Relaxed point defects in ZrHf5N4 (Pmmm)

Each is one defect in a periodic cell, named by the atoms that it adds and removes. Nearby atoms may have rearranged, and its site needn't be the most stable one. Unless it was free, the lattice is the bulk crystal's, which may come from another functional.

Cu in place of one Hf atom (CuHf29N24Zr6), relaxed in r2SCAN:
60
Lattice="3.2365 0 -8.8447 9.7095 0 0 0 -9.8211 -4.4223" pbc="T T T"
N 8.07 -8.154 -11.068
N 11.349 -8.155 -11.085
Hf 3.288 -6.663 -11.102
Hf 6.427 -6.665 -11.093
Hf 9.709 -6.639 -11.053
Zr 3.26 -9.804 -11.048
Zr 6.451 -9.802 -11.043
Zr 9.709 -9.804 -11.048
N 4.858 -8.16 -11.029
Hf 11.336 -8.055 -8.886
N 6.469 -6.503 -8.855
Hf 4.846 -8.051 -8.803
Hf 8.092 -8.04 -8.845
N 3.235 -6.507 -8.843
N 9.714 -6.501 -8.832
Hf 4.848 -4.907 -8.834
Hf 8.092 -4.899 -8.837
Hf 11.333 -4.907 -8.845
N 3.229 -3.307 -8.844
N 6.48 -3.305 -8.849
N 9.711 -3.3 -8.837
Hf 4.854 -1.768 -8.848
Hf 8.092 -1.743 -8.845
Hf 11.328 -1.744 -8.844
Zr 9.734 -9.807 -6.653
N 1.616 -8.164 -6.66
Zr 3.208 -9.805 -6.639
Zr 6.476 -9.805 -6.638
N 4.833 -8.161 -6.603
N 8.115 -8.159 -6.619
Hf 3.186 -6.666 -6.586
Hf 9.756 -6.673 -6.593
Hf 6.474 -6.643 -6.635
Hf 3.234 -3.156 -6.63
Hf 6.476 -3.153 -6.638
Hf 9.708 -3.153 -6.631
N 4.853 -1.643 -6.638
N 8.092 -1.633 -6.636
N 11.329 -1.645 -6.637
Cu 1.611 -8.852 -4.424
Hf 4.823 -8.016 -4.42
Hf 8.123 -8.017 -4.424
N 6.473 -6.504 -4.423
N 3.327 -6.43 -4.42
N 9.619 -6.431 -4.424
Hf 1.618 -4.951 -4.43
Hf 4.895 -4.866 -4.43
Hf 8.052 -4.867 -4.432
N 3.239 -3.309 -4.422
N 6.476 -3.252 -4.422
N 9.706 -3.306 -4.422
Hf 1.617 -1.752 -4.43
Hf 4.853 -1.742 -4.415
Hf 8.094 -1.737 -4.42
Hf 3.24 -3.16 -2.216
Hf 6.473 -3.159 -2.204
Hf 9.707 -3.16 -2.216
N 1.618 -1.661 -2.214
N 4.85 -1.638 -2.206
N 8.095 -1.638 -2.209

Cu in place of one Zr atom (CuHf30N24Zr5), relaxed in r2SCAN:
60
Lattice="3.2365 0 -8.8447 9.7095 0 0 0 -9.8211 -4.4223" pbc="T T T"
N 4.861 -8.163 -11.084
N 8.096 -8.164 -11.069
N 11.333 -8.169 -11.081
Hf 3.242 -6.697 -11.061
Hf 6.503 -6.619 -11.076
Hf 9.688 -6.625 -11.072
Cu 3.236 -9.811 -10.119
Hf 4.885 -8.035 -8.864
Hf 8.096 -8.048 -8.866
Hf 11.305 -8.031 -8.864
N 3.239 -6.519 -8.867
N 6.482 -6.494 -8.862
N 9.71 -6.494 -8.857
Hf 4.857 -4.895 -8.862
Hf 8.096 -4.897 -8.875
Hf 11.334 -4.893 -8.866
N 6.466 -3.281 -8.868
N 9.725 -3.282 -8.86
Hf 8.095 -1.742 -8.855
N 3.241 -3.258 -8.844
Hf 4.864 -1.725 -8.841
Hf 11.328 -1.724 -8.836
Zr 3.237 -9.818 -6.693
Zr 6.482 -9.815 -6.675
Zr 9.711 -9.814 -6.668
N 1.624 -8.162 -6.653
N 8.096 -8.159 -6.651
Hf 3.241 -6.644 -6.655
Hf 6.506 -3.206 -6.65
N 4.859 -1.662 -6.662
N 11.329 -1.666 -6.66
N 4.859 -8.166 -6.649
Hf 6.478 -6.641 -6.644
Hf 9.715 -6.64 -6.633
Hf 9.684 -3.211 -6.646
Hf 3.241 -3.13 -6.648
N 8.095 -1.663 -6.647
Zr 6.441 -0.001 -6.618
Zr 9.748 -0.002 -6.619
N 3.238 -3.299 -4.451
Hf 1.627 -8.091 -4.419
Hf 4.859 -8.072 -4.434
Hf 8.094 -8.095 -4.416
N 9.715 -6.56 -4.413
N 3.23 -6.533 -4.45
N 6.488 -6.535 -4.437
Hf 1.62 -4.924 -4.422
Hf 4.861 -4.914 -4.438
Hf 8.097 -4.927 -4.402
N 6.485 -3.321 -4.433
N 9.71 -3.323 -4.421
Hf 1.596 -1.786 -4.447
Hf 4.882 -1.779 -4.445
Hf 8.096 -1.771 -4.444
Hf 3.238 -3.165 -2.233
Hf 6.48 -3.162 -2.221
Hf 9.714 -3.161 -2.208
N 1.62 -1.645 -2.233
N 4.858 -1.644 -2.229
N 8.097 -1.644 -2.23

Cu in place of one N atom (CuHf30N23Zr6), relaxed in r2SCAN:
60
Lattice="3.2365 0 -8.8447 9.7095 0 0 0 -9.8211 -4.4223" pbc="T T T"
N 8.096 -8.167 -11.051
N 11.323 -8.188 -11.051
Hf 6.469 -6.651 -11.057
Hf 9.723 -6.663 -11.08
Zr 3.243 -9.815 -11.033
N 4.868 -8.175 -11.034
Hf 3.241 -6.686 -10.911
Hf 8.076 -8.071 -8.866
N 9.707 -6.521 -8.921
Hf 8.091 -4.905 -8.885
Hf 11.332 -4.9 -8.857
N 9.71 -3.297 -8.852
Hf 4.875 -8.065 -8.821
Hf 11.334 -8.079 -8.845
N 3.249 -6.513 -8.775
N 6.475 -6.503 -8.847
Hf 4.863 -4.896 -8.83
N 3.242 -3.289 -8.836
N 6.48 -3.301 -8.842
Hf 8.097 -1.751 -8.835
Hf 4.857 -1.732 -8.844
Hf 11.333 -1.746 -8.841
Hf 9.709 -6.679 -6.789
Zr 9.713 -9.815 -6.654
N 8.088 -8.177 -6.654
N 1.627 -8.177 -6.637
N 4.861 -8.146 -6.634
Hf 3.227 -6.651 -6.608
Hf 6.491 -6.634 -6.63
Hf 3.247 -3.15 -6.638
Hf 6.466 -3.164 -6.645
Hf 9.718 -3.219 -6.633
N 8.104 -1.681 -6.633
N 11.321 -1.663 -6.632
N 4.86 -1.647 -6.629
Zr 6.487 -0.007 -6.598
Zr 9.701 -0.019 -6.614
Hf 1.773 -8.165 -4.414
Hf 7.943 -8.161 -4.43
Hf 4.86 -8.126 -4.421
N 3.286 -6.524 -4.408
N 6.429 -6.525 -4.434
Cu 9.716 -6.482 -4.432
Hf 4.859 -4.907 -4.404
Hf 1.749 -4.803 -4.399
Hf 7.968 -4.809 -4.398
N 3.285 -3.259 -4.414
N 6.434 -3.256 -4.42
N 9.715 -3.285 -4.418
Hf 1.623 -1.738 -4.421
Hf 4.857 -1.718 -4.417
Hf 8.099 -1.743 -4.427
Hf 9.713 -3.185 -2.205
Hf 3.245 -3.146 -2.193
Hf 6.475 -3.149 -2.2
N 1.614 -1.649 -2.21
N 4.863 -1.649 -2.205
N 8.101 -1.648 -2.211
Zr 3.256 -0.002 -2.231
Zr 6.465 0.001 -2.246
